Relaxed point defects in MgGeO3 (R-3)

Each is one defect in a periodic cell, named by the atoms that it adds and removes. Nearby atoms may have rearranged, and its site needn't be the most stable one. Unless it was free, the lattice is the bulk crystal's, which may come from another functional.

O in place of one Mg atom (Ge16Mg15O49, charge +2, atomic moments summing to 1.7 μB), loosely relaxed in r2SCAN:
80
Lattice="-4.9427 -8.561 0 -9.8854 0 0 -4.9427 -2.8537 -9.1665" pbc="T T T"
Mg -14.85 -8.564 -8.803
Mg -9.875 -8.555 -8.816
Mg -12.327 -4.262 -8.757
Mg -7.393 -4.331 -8.748
O -13.867 -10.122 -7.981
O -8.938 -10.085 -7.961
O -13.968 -6.971 -7.975
O -6.432 -5.867 -7.972
O -11.376 -5.814 -7.953
O -14.15 -4.395 -8.002
O -6.583 -2.678 -7.968
O -11.501 -2.65 -7.973
O -16.647 -8.641 -7.93
O -11.684 -8.643 -7.947
O -9.054 -6.954 -7.931
O -9.221 -4.364 -7.941
Ge -4.911 -2.903 -7.064
Ge -12.353 -7.125 -7.046
Ge -7.423 -7.146 -7.036
Ge -9.905 -2.874 -7.048
Ge -12.429 -10 -6.757
Ge -17.295 -9.983 -6.698
Ge -14.828 -5.735 -6.731
Ge -9.885 -5.708 -6.687
O -10.71 -10.034 -5.973
O -5.638 -4.221 -5.932
O -13.311 -2.754 -5.907
O -15.647 -10.18 -5.813
O -13.026 -8.494 -5.829
O -8.079 -8.495 -5.773
O -15.802 -7.039 -5.801
O -10.873 -7.023 -5.802
O -13.202 -5.889 -5.823
O -8.252 -5.899 -5.789
O -10.562 -4.203 -5.804
O -8.354 -2.763 -5.793
Mg -14.826 -8.573 -4.95
Mg -7.333 -4.308 -4.974
Mg -9.9 -8.51 -4.945
Mg -12.452 -4.215 -4.945
Mg -12.382 -7.084 -4.272
Mg -9.874 -2.876 -4.263
Mg -7.397 -7.136 -4.249
O -5.06 -2.577 -3.839
O -6.425 -2.67 -3.493
O -6.472 -8.71 -3.357
O -14.188 -7.242 -3.367
O -11.477 -5.525 -3.375
O -6.558 -5.477 -3.355
O -3.893 -4.495 -3.366
O -8.815 -4.367 -3.354
O -11.692 -2.941 -3.365
O -4.362 -1.425 -3.443
O -9.024 -1.265 -3.351
O -11.406 -8.576 -3.317
O -9.21 -7.262 -3.332
Ge -9.875 -5.691 -2.484
Ge -4.92 -5.726 -2.463
Ge -2.371 -1.5 -2.394
Ge -7.431 -1.309 -2.404
Ge -14.837 -8.552 -2.12
Ge -12.334 -4.322 -2.111
Ge -9.968 -8.468 -2.033
Ge -7.413 -4.416 -2.026
O -8.293 -8.812 -1.329
O -10.679 -4.441 -1.25
O -7.988 -2.802 -1.345
O -13.222 -8.733 -1.181
O -5.627 -7.052 -1.245
O -10.574 -6.995 -1.186
O -8.394 -5.68 -1.192
O -13.321 -5.625 -1.205
O -5.755 -4.45 -1.234
O -3.135 -2.802 -1.241
O -10.836 -1.328 -1.191
O -5.925 -1.291 -1.204
Mg -7.404 -7.218 -0.345
Mg -12.379 -7.12 -0.293
Mg -9.828 -2.859 -0.347
Mg -4.937 -2.846 -0.317

O in place of one Mg atom (Ge16Mg15O49, charge -2), loosely relaxed in r2SCAN:
80
Lattice="-4.9427 -8.561 0 -9.8854 0 0 -4.9427 -2.8537 -9.1665" pbc="T T T"
Mg -14.836 -8.565 -8.837
Mg -9.888 -8.566 -8.833
Mg -12.365 -4.283 -8.836
Mg -7.421 -4.291 -8.801
O -13.879 -10.098 -7.965
O -8.918 -10.088 -7.998
O -11.732 -8.622 -8.017
O -13.999 -6.974 -7.954
O -6.452 -5.846 -7.984
O -14.17 -4.373 -7.985
O -11.49 -2.667 -8.009
O -6.586 -2.695 -8.003
O -16.634 -8.635 -7.949
O -9.057 -6.953 -7.948
O -11.383 -5.816 -7.947
O -9.237 -4.377 -7.945
Ge -12.353 -7.148 -7.061
Ge -9.907 -2.875 -7.056
Ge -7.427 -7.134 -7.049
Ge -4.947 -2.862 -6.992
Ge -12.385 -10.007 -6.768
Ge -17.308 -9.987 -6.748
Ge -14.825 -5.717 -6.733
Ge -9.899 -5.719 -6.682
O -10.784 -10.133 -5.971
O -13.271 -2.763 -5.953
O -5.614 -4.255 -5.9
O -15.668 -10.167 -5.829
O -13.032 -8.498 -5.836
O -8.097 -8.488 -5.82
O -15.804 -7.052 -5.82
O -10.842 -7.091 -5.814
O -13.185 -5.904 -5.826
O -8.241 -5.864 -5.808
O -10.604 -4.215 -5.812
O -8.406 -2.778 -5.839
Mg -9.926 -8.797 -4.903
Mg -14.824 -8.572 -4.927
Mg -12.545 -4.194 -4.887
Mg -7.283 -4.219 -4.905
Mg -12.329 -7.122 -4.262
Mg -7.446 -7.15 -4.251
Mg -9.877 -2.89 -4.263
O -4.744 -2.196 -3.632
O -6.405 -8.656 -3.35
O -14.138 -7.244 -3.371
O -6.593 -5.568 -3.356
O -8.956 -4.405 -3.359
O -6.938 -2.996 -3.363
O -11.681 -2.94 -3.355
O -9.043 -1.26 -3.37
O -8.861 -9.576 -3.346
O -11.361 -8.643 -3.345
O -9.213 -7.185 -3.318
O -11.504 -5.558 -3.349
O -3.896 -4.552 -3.345
Ge -9.895 -5.694 -2.465
Ge -4.948 -5.72 -2.485
Ge -7.361 -1.464 -2.507
Ge -2.378 -1.447 -2.419
Ge -14.774 -8.564 -2.132
Ge -9.868 -8.513 -2.065
Ge -12.386 -4.319 -2.126
Ge -7.432 -4.279 -2.121
O -13.156 -8.753 -1.243
O -8.227 -8.734 -1.162
O -5.588 -7.073 -1.239
O -10.557 -7.04 -1.188
O -13.33 -5.62 -1.161
O -8.396 -5.604 -1.207
O -10.736 -4.458 -1.216
O -5.786 -4.479 -1.23
O -8.066 -2.778 -1.171
O -3.113 -2.771 -1.224
O -10.812 -1.333 -1.217
O -5.889 -1.318 -1.229
Mg -7.388 -7.13 -0.356
Mg -4.941 -2.867 -0.394
Mg -12.374 -7.147 -0.34
Mg -9.873 -2.864 -0.336

O in place of one Mg atom (Ge16Mg15O49, charge -4), loosely relaxed in r2SCAN:
80
Lattice="-4.9427 -8.561 0 -9.8854 0 0 -4.9427 -2.8537 -9.1665" pbc="T T T"
Mg -14.825 -8.563 -8.846
Mg -10.004 -8.705 -8.513
Mg -7.235 -4.311 -8.545
Mg -12.413 -4.109 -8.531
O -8.794 -10.203 -8.053
O -11.937 -8.409 -8.135
O -6.517 -6.128 -8.132
O -14.315 -4.407 -8.058
O -11.198 -2.578 -8.133
O -6.534 -2.52 -8.052
O -13.824 -10.049 -7.952
O -16.614 -8.684 -7.952
O -14.039 -6.953 -7.953
O -9.151 -7.033 -7.895
O -11.395 -5.678 -7.896
O -9.099 -4.411 -7.897
Ge -7.505 -7.255 -7.03
Ge -12.412 -6.991 -7.03
Ge -9.729 -2.876 -7.031
Ge -4.938 -2.862 -7.008
Ge -17.14 -10.091 -6.809
Ge -12.345 -9.802 -6.808
Ge -14.989 -5.796 -6.81
Ge -9.881 -5.706 -6.614
O -10.619 -9.522 -6.452
O -12.823 -3.162 -6.45
O -6.194 -4.434 -6.444
O -15.546 -10.173 -5.808
O -8.052 -8.726 -5.796
O -13.07 -8.379 -5.807
O -15.86 -7.134 -5.808
O -10.994 -6.903 -5.78
O -8.287 -6.069 -5.779
O -13.41 -5.786 -5.797
O -10.361 -4.147 -5.779
O -8.186 -2.614 -5.795
O -4.938 -2.847 -5.159
Mg -14.825 -8.562 -4.881
Mg -9.799 -9.372 -4.796
Mg -13.095 -3.952 -4.797
Mg -6.769 -3.814 -4.795
Mg -12.293 -7.132 -4.24
Mg -7.442 -7.087 -4.239
Mg -9.908 -2.905 -4.24
O -11.36 -8.721 -3.347
O -6.446 -8.643 -3.307
O -14.141 -7.213 -3.307
O -9.188 -7.216 -3.306
O -11.534 -5.551 -3.308
O -6.533 -5.485 -3.345
O -8.92 -4.354 -3.31
O -11.75 -2.919 -3.347
O -9.056 -1.264 -3.307
O -3.994 -4.423 -3.153
O -6.773 -2.888 -3.156
O -4.05 -1.247 -3.152
Ge -9.881 -5.708 -2.493
Ge -4.951 -5.701 -2.334
Ge -7.397 -1.419 -2.338
Ge -2.464 -1.442 -2.338
Ge -14.823 -8.56 -2.102
Ge -9.845 -8.559 -2.062
Ge -12.37 -4.315 -2.063
Ge -7.43 -4.249 -2.064
O -13.189 -8.723 -1.19
O -5.616 -7.068 -1.189
O -10.544 -7.036 -1.231
O -8.402 -5.616 -1.232
O -10.7 -4.471 -1.233
O -10.837 -1.336 -1.191
O -8.229 -8.724 -1.106
O -13.318 -5.631 -1.108
O -5.816 -4.48 -1.133
O -8.096 -2.77 -1.109
O -3.093 -2.801 -1.134
O -5.907 -1.284 -1.133
Mg -12.325 -7.128 -0.357
Mg -7.431 -7.111 -0.358
Mg -9.891 -2.884 -0.358
Mg -4.939 -2.857 -0.292

O in place of one Mg atom (Ge16Mg15O49, charge +3, atomic moments summing to 2.6 μB), loosely relaxed in r2SCAN:
80
Lattice="-4.9427 -8.561 0 -9.8854 0 0 -4.9427 -2.8537 -9.1665" pbc="T T T"
Mg -14.847 -8.557 -8.808
Mg -9.877 -8.541 -8.822
Mg -12.323 -4.296 -8.795
Mg -7.421 -4.338 -8.783
O -13.889 -10.124 -7.968
O -8.93 -10.077 -7.957
O -13.965 -6.969 -7.973
O -6.427 -5.834 -7.954
O -14.142 -4.396 -8.024
O -6.607 -2.687 -7.989
O -11.675 -8.66 -7.926
O -16.651 -8.628 -7.935
O -9.047 -6.948 -7.926
O -11.375 -5.822 -7.948
O -9.234 -4.357 -7.935
O -11.549 -2.683 -7.913
Ge -4.943 -2.907 -7.175
Ge -12.35 -7.127 -7.037
Ge -7.422 -7.116 -7.032
Ge -9.899 -2.882 -7.015
Ge -12.447 -9.995 -6.755
Ge -17.279 -9.917 -6.705
Ge -14.811 -5.744 -6.736
Ge -9.885 -5.709 -6.685
O -10.677 -10.032 -6
O -13.263 -2.841 -5.989
O -5.615 -4.183 -5.949
O -15.66 -10.172 -5.807
O -13.024 -8.496 -5.822
O -8.092 -8.494 -5.766
O -15.803 -7.03 -5.804
O -10.877 -7.017 -5.794
O -13.202 -5.889 -5.816
O -8.249 -5.892 -5.786
O -10.546 -4.204 -5.786
O -8.348 -2.759 -5.783
Mg -7.33 -4.303 -4.955
Mg -14.826 -8.565 -4.937
Mg -9.908 -8.488 -4.918
Mg -12.394 -4.278 -4.905
Mg -12.388 -7.099 -4.253
Mg -7.395 -7.128 -4.233
Mg -9.87 -2.87 -4.236
O -5.042 -2.589 -3.839
O -6.415 -2.669 -3.509
O -4.336 -1.415 -3.451
O -6.473 -8.708 -3.362
O -14.193 -7.24 -3.364
O -11.485 -5.531 -3.364
O -6.558 -5.471 -3.354
O -3.895 -4.496 -3.369
O -11.7 -2.944 -3.37
O -9.021 -1.258 -3.354
O -11.395 -8.581 -3.318
O -9.212 -7.257 -3.324
O -8.817 -4.367 -3.346
Ge -9.877 -5.692 -2.477
Ge -4.925 -5.728 -2.459
Ge -2.381 -1.497 -2.406
Ge -7.428 -1.309 -2.413
Ge -14.841 -8.554 -2.119
Ge -12.339 -4.319 -2.099
Ge -9.966 -8.471 -2.027
Ge -7.416 -4.416 -2.02
O -8.294 -8.814 -1.324
O -7.983 -2.798 -1.345
O -13.222 -8.739 -1.185
O -5.625 -7.054 -1.237
O -10.579 -7.004 -1.171
O -8.398 -5.678 -1.184
O -13.331 -5.616 -1.2
O -5.759 -4.453 -1.23
O -10.685 -4.443 -1.243
O -3.137 -2.799 -1.239
O -10.843 -1.33 -1.199
O -5.925 -1.293 -1.201
Mg -7.413 -7.223 -0.366
Mg -9.828 -2.858 -0.374
Mg -12.398 -7.12 -0.32
Mg -4.94 -2.85 -0.323

O in place of one Mg atom (Ge16Mg15O49, charge +1, atomic moments summing to 0.9 μB), loosely relaxed in r2SCAN:
80
Lattice="-4.9427 -8.561 0 -9.8854 0 0 -4.9427 -2.8537 -9.1665" pbc="T T T"
Mg -14.838 -8.564 -8.795
Mg -9.885 -8.573 -8.789
Mg -12.344 -4.251 -8.742
Mg -7.387 -4.318 -8.746
O -13.854 -10.111 -7.97
O -8.908 -10.092 -7.968
O -11.722 -8.618 -8.002
O -13.979 -6.953 -7.984
O -6.437 -5.86 -7.979
O -11.376 -5.804 -7.96
O -14.162 -4.367 -7.983
O -11.481 -2.652 -7.973
O -6.578 -2.68 -7.982
O -16.639 -8.636 -7.936
O -9.051 -6.951 -7.938
O -9.217 -4.362 -7.944
Ge -12.357 -7.134 -7.071
Ge -7.417 -7.141 -7.044
Ge -9.882 -2.857 -7.044
Ge -4.933 -2.854 -6.99
Ge -17.297 -9.987 -6.708
Ge -12.363 -9.987 -6.743
Ge -14.825 -5.709 -6.731
Ge -9.886 -5.704 -6.688
O -10.739 -10.091 -5.925
O -5.62 -4.237 -5.899
O -13.286 -2.747 -5.887
O -15.647 -10.169 -5.812
O -13.023 -8.481 -5.834
O -8.079 -8.489 -5.786
O -15.801 -7.036 -5.808
O -10.867 -7.029 -5.816
O -13.194 -5.893 -5.829
O -8.249 -5.889 -5.795
O -10.557 -4.202 -5.803
O -8.364 -2.755 -5.799
Mg -14.819 -8.568 -4.963
Mg -9.928 -8.577 -4.998
Mg -7.324 -4.287 -4.98
Mg -12.456 -4.221 -4.946
Mg -12.374 -7.092 -4.292
Mg -7.41 -7.141 -4.265
Mg -9.871 -2.876 -4.276
O -5.076 -2.572 -3.855
O -6.475 -8.712 -3.361
O -14.183 -7.245 -3.369
O -11.477 -5.532 -3.375
O -6.561 -5.493 -3.351
O -3.887 -4.497 -3.355
O -8.813 -4.367 -3.356
O -11.685 -2.946 -3.361
O -6.449 -2.712 -3.439
O -4.349 -1.427 -3.423
O -9.026 -1.266 -3.353
O -11.411 -8.585 -3.317
O -9.225 -7.264 -3.348
Ge -9.875 -5.694 -2.487
Ge -4.917 -5.727 -2.462
Ge -2.375 -1.504 -2.398
Ge -7.431 -1.317 -2.407
Ge -14.838 -8.553 -2.122
Ge -12.339 -4.327 -2.109
Ge -9.972 -8.469 -2.045
Ge -7.409 -4.416 -2.028
O -8.293 -8.807 -1.336
O -7.995 -2.806 -1.336
O -13.22 -8.737 -1.189
O -5.626 -7.058 -1.245
O -10.575 -6.999 -1.188
O -8.402 -5.683 -1.208
O -13.32 -5.631 -1.198
O -5.758 -4.455 -1.232
O -10.682 -4.444 -1.249
O -3.132 -2.801 -1.239
O -10.837 -1.331 -1.198
O -5.93 -1.283 -1.199
Mg -7.407 -7.202 -0.324
Mg -12.382 -7.127 -0.282
Mg -9.839 -2.855 -0.332
Mg -4.941 -2.846 -0.316

O in place of one Mg atom (Ge16Mg15O49, charge -1, atomic moments summing to 0.9 μB), loosely relaxed in r2SCAN:
80
Lattice="-4.9427 -8.561 0 -9.8854 0 0 -4.9427 -2.8537 -9.1665" pbc="T T T"
Mg -14.83 -8.557 -8.832
Mg -9.889 -8.566 -8.824
Mg -12.365 -4.281 -8.815
Mg -7.403 -4.287 -8.785
O -13.862 -10.093 -7.975
O -8.917 -10.086 -7.974
O -16.633 -8.632 -7.954
O -11.721 -8.619 -8.001
O -13.993 -6.963 -7.96
O -11.376 -5.808 -7.954
O -6.444 -5.84 -7.986
O -14.165 -4.358 -7.969
O -9.227 -4.363 -7.956
O -11.493 -2.664 -7.998
O -6.578 -2.675 -7.98
O -9.052 -6.949 -7.948
Ge -12.354 -7.136 -7.068
Ge -7.417 -7.129 -7.056
Ge -9.892 -2.857 -7.063
Ge -4.941 -2.852 -6.964
Ge -17.302 -9.98 -6.736
Ge -12.362 -9.993 -6.744
Ge -14.823 -5.707 -6.729
Ge -9.887 -5.702 -6.693
O -10.758 -10.12 -5.905
O -5.613 -4.247 -5.889
O -13.275 -2.738 -5.897
O -15.661 -10.161 -5.831
O -13.026 -8.487 -5.83
O -8.081 -8.472 -5.817
O -10.848 -7.052 -5.818
O -15.799 -7.043 -5.821
O -13.183 -5.899 -5.829
O -8.237 -5.858 -5.811
O -10.586 -4.201 -5.819
O -8.397 -2.761 -5.833
Mg -9.915 -8.643 -4.968
Mg -14.828 -8.569 -4.942
Mg -12.481 -4.219 -4.926
Mg -7.291 -4.207 -4.912
Mg -12.352 -7.123 -4.265
Mg -7.42 -7.119 -4.266
Mg -9.877 -2.887 -4.272
O -4.724 -2.498 -3.451
O -11.371 -8.67 -3.356
O -6.464 -8.668 -3.358
O -14.168 -7.239 -3.375
O -11.481 -5.568 -3.359
O -6.577 -5.537 -3.362
O -3.87 -4.534 -3.369
O -8.925 -4.413 -3.375
O -11.678 -2.944 -3.356
O -6.901 -2.941 -3.36
O -9.078 -1.252 -3.364
O -4.043 -1.223 -3.436
O -9.213 -7.263 -3.345
Ge -9.871 -5.711 -2.477
Ge -4.942 -5.709 -2.482
Ge -7.428 -1.443 -2.479
Ge -2.391 -1.461 -2.418
Ge -14.813 -8.552 -2.129
Ge -9.928 -8.517 -2.066
Ge -12.352 -4.328 -2.123
Ge -7.42 -4.272 -2.125
O -8.263 -8.766 -1.242
O -13.181 -8.743 -1.242
O -5.608 -7.061 -1.241
O -10.56 -7.036 -1.199
O -13.33 -5.624 -1.185
O -8.384 -5.622 -1.234
O -10.712 -4.463 -1.227
O -5.776 -4.464 -1.239
O -8.082 -2.779 -1.185
O -3.109 -2.784 -1.229
O -10.834 -1.317 -1.206
O -5.909 -1.326 -1.232
Mg -7.405 -7.148 -0.351
Mg -4.936 -2.863 -0.37
Mg -12.379 -7.141 -0.324
Mg -9.88 -2.858 -0.33

O in place of one Mg atom (Ge16Mg15O49, charge -3, atomic moments summing to 0.9 μB), loosely relaxed in r2SCAN:
80
Lattice="-4.9427 -8.561 0 -9.8854 0 0 -4.9427 -2.8537 -9.1665" pbc="T T T"
Mg -9.886 -8.562 -8.787
Mg -14.81 -8.501 -8.798
Mg -12.352 -4.251 -8.792
Mg -7.338 -4.256 -8.719
O -6.651 -6.198 -8.445
O -11.736 -8.548 -7.964
O -11.453 -2.658 -7.96
O -6.497 -2.534 -7.96
O -13.843 -10.06 -7.935
O -8.872 -10.045 -7.935
O -16.588 -8.653 -7.907
O -9.122 -6.959 -7.872
O -14.025 -6.871 -7.872
O -11.393 -5.763 -7.887
O -9.213 -4.366 -7.902
O -14.134 -4.296 -7.877
Ge -7.422 -7.083 -7.05
Ge -12.369 -7.09 -7.007
O -6.565 -4.84 -6.959
Ge -9.853 -2.851 -7.027
Ge -4.864 -2.761 -6.873
Ge -17.22 -9.925 -6.702
Ge -12.335 -9.945 -6.716
Ge -9.904 -5.706 -6.611
Ge -14.786 -5.555 -6.547
O -15.58 -10.13 -5.795
O -10.741 -10.051 -5.848
O -13.038 -8.461 -5.796
O -8.023 -8.443 -5.782
O -10.863 -7.063 -5.754
O -15.78 -6.991 -5.805
O -10.577 -4.172 -5.767
O -8.339 -2.746 -5.808
O -13.174 -2.619 -5.832
O -13.134 -5.872 -5.735
O -8.323 -5.928 -5.691
O -5.183 -4.045 -5.489
Mg -7.137 -4.191 -4.978
Mg -14.816 -8.526 -4.889
Mg -9.831 -8.669 -4.848
Mg -12.537 -4.141 -4.828
Mg -12.312 -7.107 -4.213
Mg -7.421 -7.103 -4.231
Mg -9.843 -2.871 -4.236
O -11.375 -8.635 -3.31
O -6.422 -8.628 -3.329
O -14.135 -7.205 -3.331
O -9.194 -7.192 -3.313
O -11.489 -5.533 -3.326
O -6.547 -5.522 -3.342
O -8.903 -4.379 -3.336
O -3.884 -4.43 -3.257
O -11.644 -2.906 -3.322
O -6.817 -2.922 -3.312
O -9.044 -1.232 -3.331
O -4.062 -1.146 -3.303
Ge -9.863 -5.698 -2.456
Ge -7.382 -1.429 -2.451
Ge -4.912 -5.668 -2.44
Ge -2.481 -1.421 -2.446
Ge -9.844 -8.561 -2.073
Ge -14.814 -8.548 -2.089
Ge -12.344 -4.274 -2.067
Ge -7.401 -4.242 -2.121
O -3.165 -2.744 -1.253
O -13.177 -8.726 -1.195
O -10.521 -7.048 -1.184
O -5.586 -7.031 -1.209
O -8.359 -5.582 -1.193
O -10.668 -4.463 -1.238
O -5.774 -4.448 -1.183
O -10.838 -1.31 -1.187
O -5.905 -1.312 -1.173
O -8.218 -8.717 -1.136
O -13.3 -5.603 -1.121
O -8.078 -2.757 -1.15
Mg -12.329 -7.131 -0.3
Mg -7.39 -7.104 -0.32
Mg -9.88 -2.844 -0.288
Mg -4.918 -2.842 -0.302

O in place of one Ge atom (Ge15Mg16O49, charge +2, atomic moments summing to 1.7 μB), loosely relaxed in r2SCAN:
80
Lattice="-4.9427 -8.561 0 -9.8854 0 0 -4.9427 -2.8537 -9.1665" pbc="T T T"
Mg -9.963 -8.482 -8.909
Mg -7.409 -4.345 -8.882
Mg -14.846 -8.579 -8.836
Mg -12.342 -4.276 -8.842
O -9.215 -10.21 -7.992
O -13.779 -10.126 -7.968
O -16.737 -8.711 -7.963
O -9.066 -6.968 -7.955
O -11.375 -5.804 -7.954
O -14.126 -4.525 -7.982
O -9.204 -4.364 -7.963
O -6.386 -2.63 -8.031
O -11.693 -8.651 -7.903
O -13.992 -6.975 -7.95
O -6.455 -5.823 -7.933
O -11.561 -2.658 -7.903
O -5.063 -2.681 -7.557
Ge -7.443 -7.148 -7.063
Ge -9.855 -2.879 -7.066
Ge -12.348 -7.1 -7.043
Ge -14.838 -5.737 -6.716
Ge -9.886 -5.713 -6.71
Ge -17.2 -10 -6.609
Ge -12.398 -9.905 -6.633
O -8.342 -2.768 -5.856
O -15.568 -10.144 -5.807
O -8.105 -8.52 -5.84
O -13.06 -8.436 -5.788
O -15.814 -7.073 -5.833
O -10.871 -7.015 -5.801
O -13.205 -5.889 -5.815
O -8.264 -5.918 -5.811
O -10.519 -4.192 -5.819
O -10.864 -10.085 -5.601
O -5.613 -4.359 -5.609
O -13.193 -2.681 -5.616
Mg -14.828 -8.529 -4.868
Mg -9.866 -8.497 -4.881
Mg -12.32 -4.341 -4.907
Mg -7.497 -4.29 -4.896
Mg -4.939 -2.839 -4.288
Mg -12.366 -7.133 -4.229
Mg -7.401 -7.126 -4.241
Mg -9.886 -2.826 -4.232
O -6.441 -8.659 -3.369
O -11.382 -8.643 -3.351
O -14.17 -7.206 -3.36
O -9.207 -7.204 -3.356
O -11.525 -5.531 -3.358
O -6.574 -5.506 -3.397
O -8.923 -4.36 -3.371
O -3.964 -4.375 -3.362
O -11.696 -2.925 -3.378
O -6.756 -2.917 -3.364
O -9.043 -1.229 -3.356
O -4.11 -1.234 -3.35
Ge -9.882 -5.696 -2.481
Ge -4.944 -5.698 -2.495
Ge -7.412 -1.416 -2.468
Ge -2.472 -1.421 -2.482
Ge -14.834 -8.552 -2.11
Ge -9.865 -8.564 -2.105
Ge -12.376 -4.288 -2.112
Ge -7.416 -4.244 -2.129
O -13.207 -8.723 -1.202
O -8.232 -8.746 -1.207
O -10.51 -7.052 -1.215
O -5.635 -7.035 -1.25
O -13.351 -5.614 -1.214
O -8.394 -5.567 -1.238
O -10.741 -4.475 -1.222
O -5.788 -4.448 -1.241
O -8.07 -2.756 -1.228
O -3.132 -2.776 -1.231
O -10.858 -1.33 -1.228
O -5.924 -1.299 -1.208
Mg -12.311 -7.128 -0.428
Mg -7.446 -7.084 -0.425
Mg -9.882 -2.876 -0.394
Mg -4.948 -2.837 -0.369

O in place of one Ge atom (Ge15Mg16O49, charge -2), loosely relaxed in r2SCAN:
80
Lattice="-4.9427 -8.561 0 -9.8854 0 0 -4.9427 -2.8537 -9.1665" pbc="T T T"
Mg -14.822 -8.592 -8.789
Mg -9.903 -8.523 -8.828
Mg -12.38 -4.267 -8.806
Mg -7.413 -4.304 -8.84
O -13.784 -10.119 -7.953
O -8.845 -9.932 -8.008
O -14.153 -4.542 -8.014
O -5.059 -2.817 -7.977
O -11.512 -2.68 -7.953
O -6.555 -2.638 -8.022
O -16.628 -8.648 -7.944
O -11.69 -8.628 -7.936
O -14.012 -6.996 -7.943
O -9.051 -6.94 -7.944
O -11.388 -5.806 -7.946
O -6.478 -5.815 -7.947
O -9.216 -4.351 -7.945
Ge -12.4 -7.129 -7.051
Ge -7.399 -7.161 -7.047
Ge -9.876 -2.828 -7.05
Ge -17.391 -10.063 -6.656
Ge -9.889 -5.709 -6.696
Ge -12.261 -9.977 -6.608
Ge -14.872 -5.598 -6.649
O -15.632 -10.15 -5.832
O -13.056 -8.46 -5.806
O -8.079 -8.473 -5.796
O -15.81 -7.057 -5.816
O -10.872 -7.016 -5.798
O -13.193 -5.889 -5.802
O -8.272 -5.902 -5.791
O -10.531 -4.202 -5.801
O -8.376 -2.763 -5.811
O -10.82 -10.03 -5.626
O -5.684 -4.345 -5.641
O -13.173 -2.733 -5.644
Mg -14.843 -8.553 -4.945
Mg -9.883 -8.536 -4.914
Mg -12.349 -4.289 -4.929
Mg -7.433 -4.294 -4.913
Mg -4.946 -2.856 -4.571
Mg -12.373 -7.135 -4.262
Mg -7.407 -7.137 -4.264
Mg -9.887 -2.836 -4.265
O -6.442 -8.663 -3.36
O -14.176 -7.208 -3.36
O -11.521 -5.536 -3.361
O -8.927 -4.372 -3.358
O -3.971 -4.364 -3.36
O -6.744 -2.935 -3.351
O -9.047 -1.239 -3.36
O -11.403 -8.609 -3.3
O -9.215 -7.203 -3.349
O -6.614 -5.56 -3.305
O -11.65 -2.938 -3.312
O -4.122 -1.244 -3.347
Ge -9.89 -5.703 -2.456
Ge -4.945 -5.689 -2.482
Ge -7.405 -1.429 -2.47
Ge -2.484 -1.432 -2.481
Ge -14.83 -8.56 -2.099
Ge -9.887 -8.567 -2.109
Ge -12.371 -4.274 -2.123
Ge -7.411 -4.267 -2.118
O -13.195 -8.738 -1.214
O -8.246 -8.733 -1.217
O -10.533 -7.055 -1.201
O -5.612 -7.045 -1.224
O -13.332 -5.601 -1.235
O -8.398 -5.588 -1.213
O -10.739 -4.477 -1.216
O -5.78 -4.452 -1.209
O -8.085 -2.777 -1.229
O -3.147 -2.771 -1.217
O -10.866 -1.335 -1.222
O -5.92 -1.326 -1.203
Mg -12.354 -7.115 -0.323
Mg -7.425 -7.102 -0.346
Mg -9.89 -2.896 -0.318
Mg -4.951 -2.844 -0.332

O in place of one Ge atom (Ge15Mg16O49, charge -4), loosely relaxed in r2SCAN:
80
Lattice="-4.9427 -8.561 0 -9.8854 0 0 -4.9427 -2.8537 -9.1665" pbc="T T T"
Mg -14.816 -8.502 -8.794
Mg -12.421 -4.254 -8.818
Mg -9.881 -8.617 -8.746
Mg -7.31 -4.203 -8.748
O -14.411 -4.071 -8.647
O -13.941 -10.012 -7.961
O -8.776 -9.947 -7.986
O -16.562 -8.557 -7.967
O -11.698 -8.566 -7.961
O -9.038 -6.925 -7.953
O -11.517 -2.69 -7.962
O -6.755 -2.569 -8.001
O -13.998 -6.897 -7.935
O -11.38 -5.795 -7.939
O -6.422 -5.766 -7.893
O -9.216 -4.335 -7.942
O -13.772 -4.383 -7.357
Ge -7.388 -7.153 -7.058
Ge -9.892 -2.778 -7.075
Ge -12.392 -7.128 -7.03
Ge -17.468 -10.079 -6.665
Ge -12.215 -10.045 -6.686
Ge -9.886 -5.684 -6.702
Ge -14.868 -5.614 -6.539
O -15.683 -10.147 -5.835
O -13.039 -8.488 -5.83
O -8.08 -8.433 -5.798
O -15.808 -7.066 -5.783
O -10.844 -7.011 -5.797
O -8.266 -5.874 -5.793
O -10.559 -4.202 -5.798
O -8.433 -2.739 -5.798
O -13.182 -5.972 -5.68
O -10.832 -10.031 -5.601
O -5.718 -4.384 -5.52
O -13.156 -2.641 -5.477
Mg -14.831 -8.582 -4.98
Mg -9.877 -8.545 -4.927
Mg -12.378 -4.289 -4.942
Mg -7.488 -4.255 -4.908
Mg -4.974 -2.847 -4.553
Mg -7.407 -7.126 -4.276
Mg -9.925 -2.831 -4.299
Mg -12.371 -7.157 -4.248
O -6.457 -8.655 -3.393
O -14.202 -7.194 -3.378
O -9.213 -7.186 -3.358
O -11.529 -5.537 -3.353
O -8.944 -4.358 -3.355
O -6.754 -2.932 -3.353
O -9.056 -1.243 -3.394
O -11.376 -8.615 -3.334
O -6.637 -5.564 -3.274
O -3.985 -4.359 -3.34
O -11.654 -2.949 -3.302
O -4.14 -1.238 -3.334
Ge -9.896 -5.7 -2.459
Ge -4.957 -5.688 -2.454
Ge -7.41 -1.413 -2.497
Ge -2.496 -1.423 -2.489
Ge -9.893 -8.557 -2.107
Ge -14.837 -8.544 -2.122
Ge -12.381 -4.265 -2.119
Ge -7.41 -4.263 -2.107
O -13.14 -8.655 -1.354
O -10.894 -1.333 -1.309
O -8.261 -8.716 -1.236
O -10.554 -7.042 -1.226
O -5.619 -7.045 -1.225
O -13.33 -5.597 -1.234
O -8.408 -5.576 -1.201
O -10.737 -4.463 -1.22
O -5.778 -4.437 -1.204
O -8.088 -2.77 -1.243
O -3.138 -2.763 -1.202
O -5.927 -1.327 -1.213
Mg -9.916 -2.881 -0.35
Mg -12.357 -7.094 -0.259
Mg -7.45 -7.124 -0.269
Mg -4.933 -2.834 -0.307
